Relaxed crystal structures

NaTlIn4 (Immm), relaxed in r2SCAN:
{"group": "Immm", "cell": {"a": 5.289, "b": 6.604, "c": 9.179}, "sites": [["Na", "2a", 0, 0, 0], ["Tl", "2d", 0.5, 0, 0.5], ["In", "8l", 0, 0.2529, 0.3332]]}

SrPdIn4 (Cmcm), relaxed in r2SCAN:
{"group": "Cmcm", "cell": {"a": 4.59, "b": 17.192, "c": 7.508}, "sites": [["Sr", "4c", 0, 0.1235, 0.25], ["Pd", "4c", 0, 0.775, 0.25], ["In", "8f", 0, 0.3147, 0.0512], ["In", "4c", 0, 0.9304, 0.25], ["In", "4b", 0, 0.5, 0]]}

SrLaIn4 (P-6m2), relaxed in r2SCAN:
{"group": "P-6m2", "cell": {"a": 4.94, "c": 8.494}, "sites": [["La", "1a", 0, 0, 0], ["Sr", "1b", 0, 0, 0.5], ["In", "2h", "1/3", "2/3", 0.2], ["In", "2i", "2/3", "1/3", 0.2687]]}

SrLaIn4 (Imm2), relaxed in r2SCAN:
{"group": "Imm2", "cell": {"a": 4.851, "b": 7.831, "c": 9.2}, "sites": [["La", "2a", 0, 0, 0.54], ["Sr", "2b", 0, 0.5, 0.4277], ["In", "4d", 0, 0.1936, 0.1465], ["In", "4d", 0, 0.3054, 0.8256]]}

BaSrIn4 (P-6m2), relaxed in r2SCAN:
{"group": "P-6m2", "cell": {"a": 5.113, "c": 8.347}, "sites": [["Sr", "1a", 0, 0, 0], ["Ba", "1b", 0, 0, 0.5], ["In", "2h", "1/3", "2/3", 0.1951], ["In", "2i", "2/3", "1/3", 0.2855]]}

BaPdIn4 (Cmcm), relaxed in r2SCAN:
{"group": "Cmcm", "cell": {"a": 4.689, "b": 17.766, "c": 7.51}, "sites": [["Ba", "4c", 0, 0.1195, 0.25], ["Pd", "4c", 0, 0.7758, 0.25], ["In", "8f", 0, 0.3116, 0.0527], ["In", "4c", 0, 0.926, 0.25], ["In", "4b", 0, 0.5, 0]]}

BaLaIn4 (Pmma), relaxed in r2SCAN:
{"group": "Pmma", "cell": {"a": 4.956, "b": 8.257, "c": 9.001}, "sites": [["La", "2e", 0.25, 0, 0.3065], ["Ba", "2f", 0.25, 0.5, 0.2031], ["In", "4k", 0.25, 0.1801, 0.9108], ["In", "4k", 0.25, 0.2909, 0.5878]]}

LaYIn4 (Imm2), relaxed in r2SCAN:
{"group": "Imm2", "cell": {"a": 4.709, "b": 7.543, "c": 9.157}, "sites": [["La", "2a", 0, 0, 0.555], ["Y", "2b", 0, 0.5, 0.4336], ["In", "4d", 0, 0.1967, 0.158], ["In", "4d", 0, 0.2939, 0.8418]]}

BaSrIn4 (Imm2), relaxed in r2SCAN:
{"group": "Imm2", "cell": {"a": 5.197, "b": 8.442, "c": 8.567}, "sites": [["Ba", "2a", 0, 0, 0.542], ["Sr", "2b", 0, 0.5, 0.4521], ["In", "4d", 0, 0.1842, 0.1501], ["In", "4d", 0, 0.3172, 0.8289]]}

CaLaIn4 (Imm2), relaxed in r2SCAN:
{"group": "Imm2", "cell": {"a": 4.807, "b": 7.651, "c": 9.123}, "sites": [["La", "2a", 0, 0, 0.555], ["Ca", "2b", 0, 0.5, 0.4449], ["In", "4d", 0, 0.1948, 0.165], ["In", "4d", 0, 0.2974, 0.8456]]}

LaYIn4 (Pmma), relaxed in r2SCAN:
{"group": "Pmma", "cell": {"a": 4.709, "b": 7.562, "c": 9.137}, "sites": [["Y", "2e", 0.25, 0, 0.3144], ["La", "2f", 0.25, 0.5, 0.1947], ["In", "4k", 0.25, 0.1957, 0.9065], ["In", "4k", 0.25, 0.2914, 0.5898]]}

LaYIn4 (Amm2), relaxed in r2SCAN:
{"group": "Amm2", "cell": {"a": 4.748, "b": 4.713, "c": 14.618}, "sites": [["Y", "2a", 0, 0, 0.355], ["La", "2a", 0, 0, 0.6611], ["In", "2a", 0, 0, 0.0005], ["In", "2b", 0.5, 0, 0.5037], ["In", "2b", 0.5, 0, 0.1977], ["In", "2b", 0.5, 0, 0.8412]]}

LaYIn4 (P6/mmm), relaxed in r2SCAN:
{"group": "P6/mmm", "cell": {"a": 4.973, "c": 7.493}, "sites": [["La", "1a", 0, 0, 0], ["Y", "1b", 0, 0, 0.5], ["In", "4h", "1/3", "2/3", 0.2664]]}
